Relaxed structures from a DFT study of an N vacancy in a stack of amorphous HfO2 between TaN(001) electrodes with 4.8 more O per nm²

They can include metastable forms and reference structures, such as a clean host or a free molecule. Learned potentials proposed many of the starting structures, and made any amorphous part.

A periodic cell (Hf57N64O126Ta65), relaxed in r2SCAN:
312
Lattice="11.2093 0 0 0 11.2093 0 -0.2153 0.2225 28.7962" pbc="T T T"
Ta 10.753 0.142 0.033
Ta 7.106 6.272 0.047
Ta 3.649 1.14 0.061
N 5.814 1.333 0.05
Ta 7.87 1.904 0.091
Ta 1.041 2.772 0.125
Ta 5.507 3.595 0.094
Ta 9.71 4.277 0.141
Ta 1.943 9.758 0.091
N 4.123 10.159 0.121
N 8.344 10.801 0.105
N 3.262 3.235 0.187
N 0.579 4.888 0.225
N 5.024 5.729 0.165
N 9.254 6.6 0.244
N 6.827 8.358 0.199
N 11.01 9.229 0.184
N 2.322 7.631 0.259
N 2.834 5.427 1.552
N 0.197 7.055 2.023
N 6.191 10.391 2.01
Ta 1.604 0.517 2.096
Ta 10.263 2.365 2.086
Ta 7.595 3.935 2.071
N 4.552 7.985 2.115
N 8.955 8.78 2.114
N 3.694 1.267 2.158
N 10.575 0.121 2.349
Ta 5.889 1.348 2.311
N 8.107 1.781 2.296
Ta 3.174 3.469 2.312
N 5.402 3.574 2.33
N 7.043 6.088 2.266
N 2.043 9.521 2.291
Ta 4.068 10.245 2.265
Ta 8.297 10.81 2.275
N 1.155 2.761 2.399
N 9.787 4.485 2.433
Ta 0.835 5.01 2.359
Ta 4.821 5.743 2.387
Ta 9.208 6.656 2.385
Ta 2.416 7.345 2.368
Ta 6.793 8.318 2.357
Ta 11.128 9.185 2.372
N 1.62 0.622 4.313
Ta 3.762 0.91 4.284
N 10.121 2.21 4.307
N 7.516 4.011 4.342
Ta 0.348 7.076 4.303
Ta 6.345 10.62 4.322
Ta 7.274 6.262 4.445
Ta 4.554 7.794 4.354
Ta 8.77 8.62 4.417
N 8.564 10.857 4.428
Ta 7.941 1.816 4.473
N 3.176 3.089 4.517
Ta 5.263 3.709 4.532
Ta 2.86 5.353 4.515
Ta 1.848 9.69 4.483
N 4.133 9.993 4.533
Ta 10.707 0.13 4.628
N 5.772 1.561 4.59
Ta 1.047 2.687 4.65
N 0.661 4.899 4.571
N 9.485 6.518 4.552
N 6.596 8.427 4.612
N 10.89 9.134 4.576
Ta 9.724 4.374 4.681
N 5.089 5.802 4.678
N 2.436 7.576 4.653
N 3.564 0.966 6.502
N 6.273 10.618 6.512
Ta 1.417 0.675 6.605
N 7.932 1.798 6.635
Ta 10.124 2.429 6.626
Ta 7.757 4.013 6.596
N 0.261 7.044 6.625
N 2.037 9.754 6.645
Ta 8.406 10.792 6.615
Ta 3.391 3.132 6.739
N 5.591 3.658 6.681
Ta 0.614 4.765 6.706
N 2.777 5.341 6.73
N 7.161 6.2 6.665
Ta 9.314 6.759 6.707
N 4.515 7.924 6.651
N 8.854 8.763 6.652
Ta 11.076 9.29 6.748
Ta 5.673 1.509 6.83
Ta 6.624 8.427 6.821
N 10.473 0.234 6.93
Ta 2.365 7.58 6.9
Ta 4.203 10.124 6.864
N 1.134 2.76 6.964
N 9.766 4.617 7.037
Ta 4.974 5.744 6.961
N 10.134 2.37 8.739
N 8.393 10.843 8.724
N 1.619 0.52 8.757
Ta 3.805 1.012 8.828
Ta 8.036 2.127 8.773
N 7.64 4.125 8.812
N 0.636 5.089 8.825
N 9.323 6.825 8.831
Ta 6.319 10.318 8.772
N 3.135 3.101 8.872
Ta 5.298 3.688 8.912
Ta 7.195 6.192 8.905
Ta 0.445 7.231 8.948
Ta 2.069 9.557 8.906
N 5.977 1.47 9.016
Ta 2.806 5.288 9.001
Ta 4.617 7.71 8.998
N 6.855 8.291 9.027
N 10.934 9.206 8.974
N 2.55 7.406 9.129
N 4.164 9.946 9.076
Ta 10.393 11.16 9.114
Ta 9.883 4.497 9.336
Ta 0.958 2.404 9.441
Ta 8.805 8.726 9.68
O 11.12 0.945 10.638
O 7.975 2.185 10.781
O 11.045 3.547 10.795
O 6.246 10.437 10.813
O 4.089 0.832 10.906
O 5.136 3.782 10.866
O 2.666 4.991 10.944
O 7.149 5.889 10.86
O 9.439 10.266 10.897
O 0.664 7.153 11.023
O 2.224 9.648 10.976
O 1.918 2.213 11.139
O 9.723 5.428 11.053
O 4.679 7.863 11.101
Hf 6.111 1.185 11.306
O 8.492 8.075 11.448
Hf 5.256 5.894 11.56
Hf 4.255 9.903 11.59
Hf 0.678 5.232 11.936
Hf 3.458 3.123 12.209
Hf 0.839 0.918 12.449
Hf 8.607 6.25 12.526
Hf 1.338 8.507 12.507
Hf 8.813 2.558 12.592
O 0.218 10.216 12.687
Hf 9.349 9.59 12.803
O 7.559 1.018 12.879
O 5.266 2.346 12.91
O 7.889 4.298 12.99
O 5.266 10.94 13.028
O 4.325 4.875 13.09
O 6.507 6.596 13.097
O 1.849 4.04 13.211
O 10.349 7.896 13.188
O 10.565 1.892 13.341
O 3.198 9.138 13.276
O 2.589 1.336 13.371
O 1.619 6.57 13.361
O 10.502 5.35 13.476
O 7.717 8.943 14.113
Hf 5.974 1.069 14.276
O 9.448 10.803 14.439
Hf 2.976 5.21 14.561
O 8.498 2.589 14.713
O 4.262 6.959 14.672
O 8.463 6.253 14.802
Hf 6.3 7.557 14.814
O 1.186 8.605 14.804
Hf 11.081 6.762 14.853
Hf 7.428 4.332 15.008
O 0.664 0.44 15.168
O 3.315 3.196 15.159
Hf 3.271 8.545 15.343
Hf 2.535 1.204 15.379
Hf 9.975 1.399 15.457
O 4.46 0.677 15.585
O 7.062 0.163 15.743
O 5.179 9.22 15.679
O 6.092 3.04 15.835
O 1.636 6.233 15.862
O 10.036 8.347 15.879
Hf 8.34 9.779 15.907
O 6.314 5.886 16.081
O -0.104 2.865 16.245
Hf 0.381 9.824 16.175
O 2.53 10.298 16.479
O 7.376 8.092 16.648
O 10.527 5.738 16.728
O 8.392 4.335 16.848
O 3.742 5.141 16.767
O 9.89 10.841 16.844
Hf 8.615 6.486 16.903
Hf 4.32 3.224 16.962
Hf 5.498 10.761 17.048
O 2.676 1.986 17.254
O 3.524 7.667 17.262
O 8.976 1.819 17.473
Hf 10.382 3.905 17.683
O 5.435 1.586 17.836
Hf 2.122 6.218 17.854
Hf 5.255 6.407 17.857
O 0.858 8.861 17.896
O 7.237 10.203 17.915
O 0.8 0.468 18.146
Hf 7.24 2.76 18.073
O 1.257 4.333 18.402
O 5.742 4.266 18.379
O 9.443 7.604 18.389
O 7.342 6.304 18.647
Hf 2.309 10.282 18.721
Hf 10.056 0.442 18.759
O 4.459 10.614 18.802
Hf 1.697 2.292 18.981
O 5.626 8.088 19.11
Hf 7.66 8.539 19.083
O 10.873 2.436 19.155
O 3.657 3.08 19.229
O 3.756 5.919 19.174
O 8.528 3.717 19.335
O 0.999 6.782 19.517
O 9.365 9.859 19.479
Hf 10.887 8.395 19.592
Hf 4.714 1.318 19.827
O 6.801 1.644 19.796
O 2.681 0.799 19.978
O 0.726 10.095 20.112
O 2.929 8.991 20.158
O 10.327 5.015 20.324
O 9.179 1.185 20.437
Hf 4.542 4.497 20.388
Hf 8.226 5.437 20.402
O 8.482 7.405 20.755
Hf 4.845 9.075 20.794
Hf 10.032 2.949 21.002
O 7.051 9.481 20.956
Hf 1.11 5.401 21.058
O 6.36 4.929 21.228
Hf 7.493 0.376 21.292
O 1.007 3.201 21.267
O 5.32 11.286 21.356
O 4.888 2.735 21.503
O 3.102 5.012 21.659
O 10.897 8.421 21.73
O 4.812 7.415 21.83
Hf 1.697 9.527 21.877
O 8.594 4.169 22.118
O 1.915 7.22 22.122
Hf 8.635 8.613 22.389
O 3.605 9.921 22.407
O 8.941 10.628 22.422
O 0.874 11.244 22.617
O 7.227 1.698 22.715
O 10.393 1.931 22.681
Hf 6.324 3.517 22.845
O 0.139 5.361 22.773
Hf 3.73 6.429 23.15
O 9.366 6.886 23.178
Hf 4.453 0.295 23.318
Hf 1.079 2.36 23.299
Hf 0.314 7.369 23.512
Hf 10.39 11.12 23.73
O 2.832 1.376 23.905
O 4.83 4.736 23.869
Hf 9.443 4.897 23.854
O 7.419 8.42 24.017
O 1.491 9.021 24.03
O 6.246 10.847 24.003
O 10.056 9.062 24.208
O 5.294 2.146 24.338
O 2.131 3.799 24.34
O 4.553 7.942 24.531
O 7.58 3.483 24.556
O 10.773 3.558 24.647
O 2.154 6.606 24.614
O 9.061 1.008 24.816
O 0.502 1.131 24.983
O 8.087 5.833 24.99
O 3.786 10.43 25.02
Hf 7.121 1.339 25.05
O 10.691 6.264 25.094
Hf 8.951 7.654 25.332
Hf 6.06 9.289 25.302
Hf 3.932 3.428 25.383
Hf 2.855 8.424 25.511
Hf 0.988 4.897 25.69
Hf 2.269 0.391 25.766
Hf 10.074 2.259 26.302
Hf 7.387 4.508 26.41
O 7.847 8.977 26.52
O 6.344 11.185 26.511
O 2.873 4.731 26.588
O 3.391 1.727 26.671
O 7.831 2.256 26.792
O 5.403 3.819 26.77
O 9.418 4.346 26.829
O 1.919 9.861 26.797
O 0.656 3.203 26.901
O 10.335 0.348 26.962
O 6.834 6.423 26.971
O 1.041 6.523 27.084
O 3.526 7.252 27.078
O 10.034 8.012 27.058
O 5.09 9.121 27.088
Ta 2.625 5.85 28.274
Ta 8.698 8.937 28.367
Ta 6.005 10.592 28.353
N 1.376 0.93 28.577
N 9.832 2.399 28.644
N 7.365 4.329 28.637
Ta -0.033 7.29 28.598
Ta 4.371 8.121 28.697

A periodic cell (Hf57N64O126Ta65), relaxed in r2SCAN:
312
Lattice="11.2093 0 0 0 11.2093 0 -0.2153 0.2225 28.7962" pbc="T T T"
Ta 10.739 0.136 0.033
Ta 7.049 6.253 0.039
Ta 3.62 1.124 0.071
N 5.795 1.315 0.057
Ta 7.853 1.902 0.096
Ta 1.015 2.768 0.138
Ta 5.49 3.57 0.104
Ta 1.915 9.752 0.104
N 4.115 10.143 0.138
N 8.312 10.785 0.112
N 3.236 3.222 0.205
Ta 9.689 4.265 0.153
N 0.559 4.891 0.246
N 4.991 5.708 0.187
N 6.802 8.345 0.212
N 10.983 9.224 0.176
N 9.215 6.586 0.258
N 2.301 7.62 0.275
N 2.794 5.409 1.579
Ta 1.564 0.506 2.099
Ta 10.24 2.345 2.093
Ta 7.566 3.924 2.083
N 0.167 7.064 2.055
N 4.538 7.97 2.137
N 8.944 8.766 2.109
N 6.17 10.377 2.057
N 3.669 1.241 2.155
Ta 5.876 1.341 2.33
N 8.087 1.76 2.288
Ta 3.138 3.458 2.341
N 5.372 3.565 2.339
N 7.026 6.074 2.285
N 2.029 9.515 2.34
Ta 4.043 10.22 2.277
Ta 8.261 10.783 2.269
N 10.543 0.104 2.355
N 1.121 2.736 2.429
N 9.758 4.469 2.442
Ta 0.773 4.976 2.384
Ta 4.788 5.729 2.41
Ta 9.173 6.653 2.387
Ta 2.399 7.327 2.381
Ta 6.778 8.305 2.371
Ta 11.131 9.211 2.358
N 1.587 0.619 4.313
Ta 3.738 0.89 4.272
N 10.099 2.212 4.338
N 7.48 3.995 4.332
Ta 0.403 6.956 4.317
Ta 4.546 7.786 4.348
Ta 8.744 8.619 4.414
Ta 6.306 10.617 4.378
N 8.53 10.85 4.398
Ta 7.913 1.828 4.459
N 3.144 3.071 4.521
Ta 2.822 5.331 4.544
Ta 7.269 6.238 4.486
N 9.501 6.531 4.505
N 10.909 9.053 4.497
Ta 10.659 0.109 4.621
N 5.747 1.571 4.595
Ta 5.228 3.696 4.553
N 2.443 7.582 4.638
N 6.584 8.413 4.647
Ta 1.824 9.714 4.562
N 4.113 9.982 4.571
Ta 1.041 2.665 4.703
Ta 9.716 4.378 4.69
N 5.083 5.792 4.687
N 0.669 4.858 4.781
N 3.53 0.975 6.49
Ta 1.404 0.681 6.62
N 7.892 1.796 6.6
Ta 10.095 2.46 6.634
Ta 7.734 4.015 6.575
Ta 9.332 6.701 6.628
N 8.803 8.743 6.641
N 6.321 10.577 6.571
Ta 8.521 10.838 6.584
Ta 3.337 3.095 6.74
N 2.842 5.287 6.728
N 7.162 6.21 6.748
N 0.302 7.148 6.658
N 4.522 7.987 6.679
Ta 10.96 9.337 6.651
N 1.962 9.701 6.712
Ta 5.647 1.448 6.811
N 5.521 3.646 6.765
Ta 2.484 7.497 6.859
Ta 6.589 8.382 6.891
Ta 4.148 10.174 6.853
N 10.515 0.291 6.995
Ta 4.979 5.81 6.99
N 1.085 2.817 7.055
N 9.775 4.59 7.07
Ta 0.656 5.003 7.078
Ta 8.053 2.065 8.736
N 7.566 4.087 8.737
N 8.379 10.904 8.705
N 1.591 0.544 8.775
Ta 3.772 1.007 8.796
N 10.087 2.444 8.792
N 3.251 3.145 8.843
N 9.349 6.854 8.766
Ta 6.291 10.34 8.817
N 5.924 1.53 8.942
Ta 2.733 5.365 8.926
Ta 7.253 6.224 8.917
N 11.004 9.168 8.869
Ta 2.085 9.532 8.898
Ta 5.361 3.841 8.999
Ta 0.269 6.951 9.025
Ta 4.676 7.785 9.033
N 2.449 7.444 9.069
N 6.889 8.315 9.127
N 4.146 9.929 9.074
Ta 10.484 11.197 9.128
Ta 0.882 2.533 9.301
Ta 9.718 4.646 9.396
N 0.671 4.717 9.416
Ta 8.873 8.868 9.603
O 5.683 5.812 10.177
O 11.095 1.114 10.629
O 7.941 2.229 10.72
O 8.425 5.59 10.689
O 6.163 10.601 10.793
O 3.953 0.898 10.937
O 5.144 3.343 10.881
O 2.129 9.673 10.949
O 9.503 10.353 10.852
O 1.682 2.643 11.144
O 2.959 5.235 11.07
O 0.536 7.086 11.059
O 4.525 8.054 11.122
Hf 6.076 1.394 11.277
O 10.214 3.878 11.257
O 8.566 8.151 11.391
Hf 4.166 10.059 11.617
Hf 0.837 5.12 11.833
Hf 4.798 6.191 11.912
Hf 3.484 3.044 12.203
Hf 0.788 0.992 12.402
Hf 8.888 2.755 12.475
Hf 8.661 6.352 12.539
Hf 1.268 8.543 12.482
O 0.187 10.293 12.664
O 7.551 1.108 12.794
Hf 9.335 9.674 12.76
O 6.56 6.715 12.878
O 5.18 2.227 13.032
O 7.844 4.388 13.003
O 5.277 10.787 13.108
O 4.399 4.696 13.216
O 10.349 7.998 13.198
O 2.562 1.34 13.289
O 1.871 4.064 13.264
O 10.489 5.5 13.265
O 1.639 6.582 13.309
O 3.095 9.222 13.27
O 10.562 1.917 13.354
O 7.743 8.95 14.083
Hf 6.079 0.928 14.221
O 4.284 6.976 14.334
O 9.412 10.832 14.424
Hf 2.992 5.141 14.607
O 8.544 2.644 14.674
Hf 6.343 7.565 14.738
O 8.414 6.279 14.769
Hf -0.075 6.795 14.786
O 1.155 8.628 14.769
Hf 7.427 4.317 15.009
O 0.687 0.429 15.173
O 3.288 3.131 15.182
Hf 2.588 1.145 15.324
Hf 3.246 8.465 15.277
Hf 9.978 1.411 15.402
O 4.509 0.661 15.575
O 5.177 9.147 15.628
O 7.084 0.121 15.785
O 1.732 6.356 15.816
O 6.154 3.029 15.933
O 10.054 8.321 15.879
Hf 8.373 9.755 15.909
O 6.229 5.889 15.983
O -0.087 2.851 16.23
Hf 0.416 9.83 16.194
O 2.571 10.235 16.443
O 10.589 5.724 16.613
O 7.39 8.063 16.6
O 3.736 5.08 16.731
O 8.424 4.375 16.835
O 9.905 10.822 16.822
Hf 8.688 6.507 16.868
Hf 4.331 3.156 16.96
Hf 5.489 10.704 17.025
O 2.692 1.877 17.233
O 3.628 7.593 17.171
O 8.975 1.813 17.439
Hf 10.406 3.902 17.648
O 5.443 1.538 17.844
Hf 2.151 6.206 17.848
Hf 5.295 6.376 17.823
O 0.92 8.81 17.888
O 7.237 10.154 17.915
Hf 7.243 2.746 18.042
O 0.793 0.406 18.131
O 1.277 4.316 18.321
O 5.744 4.258 18.38
O 9.488 7.574 18.386
O 7.383 6.294 18.594
Hf 10.044 0.441 18.725
Hf 2.336 10.256 18.723
O 4.473 10.576 18.797
Hf 1.71 2.257 18.929
O 10.891 2.423 19.123
O 3.764 5.907 19.138
O 5.653 8.045 19.112
Hf 7.681 8.509 19.082
O 3.658 3.06 19.189
O 8.544 3.701 19.308
O 9.402 9.839 19.448
O 1.024 6.747 19.509
Hf 10.924 8.379 19.592
Hf 4.727 1.294 19.819
O 6.812 1.637 19.787
O 2.686 0.784 19.957
O 2.958 8.954 20.146
O 0.77 10.056 20.117
O 10.342 5.001 20.309
O 9.192 1.17 20.421
Hf 4.548 4.48 20.361
Hf 8.235 5.41 20.375
O 8.478 7.377 20.753
Hf 4.869 9.049 20.786
O 7.073 9.47 20.939
Hf 10.048 2.937 20.983
Hf 1.117 5.389 21.072
O 6.364 4.909 21.205
Hf 7.503 0.37 21.282
O 1.01 3.2 21.263
O 5.334 11.269 21.349
O 4.884 2.724 21.478
O 3.115 5.009 21.639
O 10.903 8.393 21.723
O 4.831 7.4 21.837
Hf 1.719 9.501 21.886
O 8.608 4.161 22.102
O 1.925 7.209 22.127
Hf 8.641 8.597 22.383
O 3.623 9.903 22.397
O 8.946 10.614 22.411
O 0.875 11.213 22.615
O 7.225 1.69 22.706
O 10.402 1.919 22.667
Hf 6.318 3.506 22.834
O 0.141 5.354 22.778
Hf 3.741 6.416 23.153
O 9.369 6.878 23.184
Hf 4.458 0.281 23.315
Hf 1.083 2.353 23.299
Hf 0.32 7.359 23.519
Hf 10.39 11.116 23.721
O 2.831 1.36 23.889
O 4.83 4.723 23.862
Hf 9.437 4.891 23.852
O 7.428 8.418 24.014
O 1.506 9.004 24.034
O 6.249 10.835 24.007
O 10.069 9.056 24.206
O 5.292 2.136 24.329
O 2.129 3.788 24.344
O 7.574 3.486 24.545
O 4.56 7.925 24.537
O 10.764 3.553 24.648
O 2.161 6.591 24.62
O 9.057 1.007 24.808
O 0.503 1.125 24.976
Hf 7.119 1.333 25.046
O 8.093 5.833 25.007
O 3.788 10.418 25.012
O 10.696 6.257 25.097
Hf 8.962 7.652 25.333
Hf 6.063 9.274 25.306
Hf 3.928 3.413 25.393
Hf 2.863 8.409 25.524
Hf 0.988 4.889 25.698
Hf 2.265 0.372 25.756
Hf 10.063 2.257 26.306
Hf 7.377 4.5 26.411
O 7.84 8.952 26.529
O 6.34 11.173 26.51
O 2.87 4.714 26.6
O 3.377 1.713 26.668
O 7.817 2.252 26.786
O 5.394 3.801 26.773
O 9.4 4.341 26.841
O 1.918 9.854 26.798
O 0.639 3.206 26.912
O 10.324 0.35 26.959
O 6.782 6.406 26.97
O 1.04 6.501 27.097
O 3.517 7.237 27.096
O 10.025 7.975 27.074
O 5.071 9.115 27.085
Ta 2.612 5.826 28.297
Ta 5.991 10.592 28.347
Ta 8.692 8.905 28.384
N 1.357 0.929 28.581
N 9.809 2.391 28.647
N 7.344 4.324 28.643
Ta -0.034 7.265 28.622
Ta 4.354 8.118 28.705

A periodic cell (Hf57N64O126Ta65), relaxed in r2SCAN:
312
Lattice="11.2093 0 0 0 11.2093 0 -0.2153 0.2225 28.7962" pbc="T T T"
Ta 10.8 0.161 0.021
Ta 3.651 1.175 0.029
N 5.848 1.384 0.06
Ta 7.897 1.946 0.075
Ta 1.099 2.798 0.097
Ta 5.552 3.668 0.067
Ta 9.754 4.312 0.121
N 5.121 5.792 0.121
Ta 7.235 6.3 0.062
Ta 2.014 9.796 0.067
N 4.17 10.21 0.097
N 8.368 10.853 0.1
N 3.321 3.284 0.164
N 0.645 4.933 0.204
N 6.886 8.386 0.199
N 11.073 9.249 0.183
N 9.353 6.653 0.268
N 2.37 7.676 0.25
N 2.912 5.469 1.526
Ta 1.67 0.601 2.03
Ta 7.652 3.983 2.045
N 6.241 10.44 2.021
N 3.765 1.316 2.131
Ta 10.315 2.424 2.064
N 0.283 7.096 2.053
N 4.612 8.03 2.089
N 9.008 8.841 2.104
N 10.623 0.184 2.292
Ta 5.953 1.417 2.308
N 8.172 1.822 2.264
N 1.224 2.818 2.35
Ta 3.257 3.513 2.305
N 5.476 3.627 2.323
Ta 0.919 5.046 2.342
N 7.133 6.13 2.266
Ta 6.851 8.358 2.338
N 2.091 9.583 2.266
Ta 4.117 10.296 2.263
Ta 8.334 10.847 2.271
N 9.855 4.554 2.394
Ta 4.898 5.789 2.366
Ta 9.304 6.736 2.389
Ta 2.484 7.375 2.359
Ta 11.176 9.242 2.393
N 1.698 0.719 4.226
Ta 3.822 0.97 4.243
N 10.144 2.225 4.282
N 7.575 4.084 4.298
Ta 0.323 7.188 4.328
Ta 4.615 7.851 4.318
Ta 6.364 10.672 4.334
Ta 7.956 1.877 4.437
Ta 7.288 6.357 4.415
Ta 8.83 8.715 4.399
N 8.603 10.934 4.43
Ta 10.802 0.18 4.525
N 3.226 3.149 4.51
Ta 2.91 5.394 4.494
Ta 1.878 9.78 4.462
N 4.157 10.048 4.527
N 5.815 1.611 4.604
Ta 1.072 2.767 4.566
Ta 5.346 3.742 4.554
Ta 9.79 4.389 4.63
N 0.711 4.997 4.556
N 9.479 6.555 4.563
N 2.445 7.634 4.572
N 6.661 8.512 4.628
N 5.14 5.838 4.672
N 10.936 9.23 4.671
Ta 1.493 0.707 6.537
N 3.591 1.03 6.471
Ta 7.794 4.037 6.548
N 6.315 10.665 6.541
N 7.971 1.85 6.616
Ta 10.172 2.495 6.567
N 4.583 8.049 6.586
N 8.852 8.838 6.645
Ta 8.444 10.853 6.629
N 10.525 0.261 6.733
Ta 3.453 3.185 6.731
Ta 0.639 4.817 6.728
N 2.833 5.37 6.712
N 7.237 6.266 6.688
Ta 9.398 6.862 6.695
N 0.376 7.067 6.686
Ta 2.565 7.544 6.749
N 2.054 9.713 6.668
Ta 5.675 1.561 6.833
N 1.2 2.808 6.821
N 5.626 3.743 6.813
N 9.797 4.666 6.923
Ta 6.641 8.443 6.858
Ta 11.069 9.252 6.921
Ta 4.229 10.214 6.862
Ta 5.028 5.868 6.979
N 1.598 0.714 8.717
N 10.215 2.433 8.697
N 7.711 4.158 8.692
Ta 3.785 1.076 8.806
Ta 8.14 2.13 8.752
N 0.705 4.934 8.849
Ta 7.264 6.293 8.828
N 9.378 6.712 8.798
Ta 6.339 10.384 8.8
N 8.455 10.99 8.758
Ta 10.628 0.111 8.86
N 3.22 3.204 8.851
N 2.405 7.567 8.884
Ta 4.554 7.918 8.918
Ta 1.81 9.721 8.934
N 5.977 1.592 8.957
Ta 2.998 5.36 8.965
Ta 0.289 7.306 8.965
N 4.046 10.077 9.018
Ta 5.419 3.952 9.098
N 6.884 8.345 9.099
N 10.78 9.259 9.198
Ta 9.767 4.555 9.334
Ta 0.931 2.696 9.475
Ta 8.772 9.012 9.859
O 6.332 5.455 10.378
O 11.015 0.966 10.613
O 7.995 2.259 10.75
O 6.12 10.627 10.773
O 10.919 3.707 10.889
O 3.994 0.861 10.951
O 5.038 3.317 10.962
O 2.786 5.311 11.013
O 9.069 5.253 10.963
O 0.561 7.107 11.005
O 4.548 7.965 11.022
O 2.055 9.724 10.964
Hf 6.075 1.417 11.224
O 1.835 2.364 11.159
O 8.951 10.327 11.21
Hf 4.795 5.959 11.529
O 8.534 7.933 11.456
Hf 4.148 9.963 11.531
Hf 0.845 5.182 11.952
Hf 0.733 0.843 12.357
Hf 3.479 2.883 12.385
Hf 1.217 8.484 12.508
Hf 8.829 2.592 12.593
Hf 8.635 6.219 12.626
O 0.074 10.168 12.702
O 7.512 1.078 12.84
O 6.502 6.629 12.928
O 7.793 4.26 13.045
Hf 9.248 9.522 12.976
O 5.178 2.015 13.08
O 4.349 4.721 13.111
O 5.264 10.412 13.116
O 1.869 4.01 13.243
O 10.302 7.82 13.248
O 3.029 9.123 13.239
O 2.496 1.184 13.336
O 10.55 1.815 13.342
O 10.492 5.317 13.362
O 1.605 6.56 13.36
Hf 6.006 0.585 14.173
O 7.657 8.941 14.2
O 4.22 6.925 14.542
Hf 3.011 5.134 14.595
O 9.432 10.737 14.601
O 8.58 2.589 14.733
Hf 6.261 7.478 14.726
O 8.441 6.189 14.819
O 1.112 8.527 14.84
Hf 11.063 6.682 14.87
O 3.377 3.086 15.076
Hf 7.407 4.244 15.053
O 0.633 0.391 15.243
Hf 3.233 8.505 15.286
Hf 2.54 1.097 15.36
Hf 9.965 1.372 15.547
O 4.471 0.592 15.558
O 5.136 9.146 15.68
O 1.607 6.114 15.834
O 7.044 11.295 15.836
O 9.976 8.252 15.92
O 6.183 2.983 16.026
O 6.225 5.817 16.006
Hf 8.302 9.699 16.071
Hf 0.323 9.783 16.185
O -0.098 2.843 16.295
O 2.522 10.236 16.461
O 7.301 7.99 16.649
O 3.711 5.047 16.721
O 10.52 5.693 16.76
Hf 4.342 3.144 16.939
O 8.384 4.321 16.888
Hf 8.607 6.45 16.92
O 9.856 10.725 17.011
Hf 5.432 10.684 17.081
O 2.673 1.946 17.191
O 3.478 7.572 17.184
O 8.988 1.787 17.478
Hf 10.328 3.841 17.738
Hf 2.071 6.145 17.839
Hf 5.222 6.353 17.818
O 5.372 1.487 17.861
O 0.82 8.832 17.911
Hf 7.227 2.668 18.049
O 7.16 10.09 17.962
O 0.823 0.455 18.061
O 5.699 4.222 18.398
O 1.231 4.285 18.421
O 9.393 7.559 18.438
O 7.297 6.254 18.644
Hf 2.253 10.272 18.698
O 4.399 10.523 18.844
Hf 10.158 0.275 18.919
Hf 1.685 2.257 18.905
O 3.705 5.869 19.126
O 5.539 8.018 19.118
O 10.875 2.349 19.195
O 3.624 3.031 19.204
Hf 7.576 8.447 19.163
O 8.499 3.643 19.335
O 0.956 6.735 19.502
Hf 10.85 8.345 19.591
O 9.259 9.762 19.587
Hf 4.675 1.286 19.845
O 6.766 1.567 19.788
O 2.631 0.769 19.956
O 0.541 10.197 20.044
O 2.762 8.984 20.172
O 10.288 4.964 20.3
Hf 4.508 4.459 20.353
Hf 8.174 5.369 20.388
O 9.152 1.121 20.459
O 8.384 7.324 20.815
Hf 4.737 9.07 20.768
Hf 9.997 2.897 21.009
O 6.951 9.418 20.996
Hf 1.069 5.371 21.064
O 6.31 4.895 21.218
Hf 7.452 0.32 21.295
O 0.949 3.195 21.326
O 5.265 11.248 21.365
O 4.849 2.706 21.483
O 3.066 4.993 21.628
O 10.874 8.409 21.717
O 4.726 7.412 21.805
Hf 1.597 9.558 21.883
O 8.548 4.133 22.105
O 1.857 7.181 22.13
Hf 8.558 8.57 22.43
O 3.515 9.924 22.392
O 8.883 10.584 22.456
O 0.783 11.254 22.6
O 7.182 1.673 22.69
O 10.325 1.921 22.709
Hf 6.286 3.494 22.837
O 0.083 5.357 22.772
Hf 3.665 6.417 23.117
O 9.336 6.869 23.192
Hf 4.408 0.282 23.316
Hf 1.018 2.341 23.31
Hf 0.246 7.362 23.526
O 4.793 4.729 23.848
Hf 9.434 4.857 23.813
Hf 10.334 11.06 23.776
O 2.771 1.329 23.891
O 7.346 8.356 24.049
O 1.423 9.036 24.008
O 6.219 10.842 23.99
O 9.98 9.014 24.231
O 5.245 2.136 24.32
O 2.11 3.787 24.342
O 4.5 7.942 24.515
O 7.543 3.413 24.55
O 10.769 3.53 24.639
O 2.093 6.605 24.607
O 9.028 0.977 24.826
O 7.985 5.745 24.849
O 0.469 1.093 25.006
Hf 7.093 1.336 25.038
O 3.774 10.418 25.025
O 10.627 6.232 25.111
Hf 6.015 9.306 25.295
Hf 3.923 3.463 25.372
Hf 8.831 7.554 25.389
Hf 2.803 8.405 25.491
Hf 0.963 4.899 25.686
Hf 2.262 0.406 25.777
Hf 10.075 2.244 26.297
Hf 7.422 4.495 26.379
O 7.865 9.078 26.491
O 6.299 11.227 26.512
O 3.409 1.753 26.646
O 2.861 4.765 26.568
O 5.422 3.888 26.747
O 7.848 2.268 26.784
O 9.447 4.353 26.788
O 1.923 9.855 26.787
O 0.669 3.205 26.879
O 7.225 6.524 26.942
O 10.294 0.326 26.963
O 10.027 8.043 27.037
O 1.045 6.592 27.057
O 3.539 7.272 27.054
O 5.139 9.113 27.103
Ta 2.631 5.891 28.251
Ta 8.708 9.022 28.323
Ta 6.038 10.626 28.354
N 1.391 0.944 28.492
N 9.875 2.418 28.632
N 7.417 4.356 28.608
Ta -0.02 7.352 28.563
Ta 4.398 8.134 28.689
